Si2Bi2O (I4/mmm)

Si2Bi2O was derived from Si2As2O (I4/mmm; itself a randomly generated crystal) by replacing As by Sb, then replacing Sb by Bi.

The geometry is from PBE (VASP, 520 eV cutoff) under symmetry constraints. Values from the machine-learned potential MACE-MPA-0 follow a separate relaxation.

Computing times, on virtual CPUs of a shared server
Method | k-points | One run
PBE (VASP) | 8×8×8 | 2.4 min on 1 CPU
rSCAN (VASP) | 8×8×8 | 5.6 min on 1 CPU
MACE-MPA-0 | n/a | under 1 s on 1 CPU
One run is the wall time to compute the 5-atom cell from scratch, at fixed geometry with those k-points, plus any analysis of its bands, orbitals and charges, which differs between methods.

A machine-learned potential finds that this structure, once disturbed, distorts and gains at least 65 meV per atom. The density of states is a broadened average over interpolated bands, and can be 20% or more from the value at the Fermi level itself.

data_Si2Bi2O
_symmetry_space_group_name_H-M 'I4/mmm'
_symmetry_Int_Tables_number 139
_cell_length_a 5.359
_cell_length_b 5.359
_cell_length_c 10.673
_cell_angle_alpha 90
_cell_angle_beta 90
_cell_angle_gamma 90
loop_
_atom_site_label
_atom_site_fract_x
_atom_site_fract_y
_atom_site_fract_z
O1 0 0 0.5
Si1 0 0 0.3455
Bi1 0 0.5 0.25

At 0 K, MACE-MPA-0 finds almost no stiffness against one strain.

Method | Formation energy (eV/atom) | Volume per atom (Å³) | Density of states at E_F (states/eV per atom) | Highest phonon at Γ (cm⁻¹)
PBE | −0.296 | 30.66 | 0.36 | n/a
MACE-MPA-0 | −0.283 | 32.21 | n/a | 974

It has no band gap in PBE.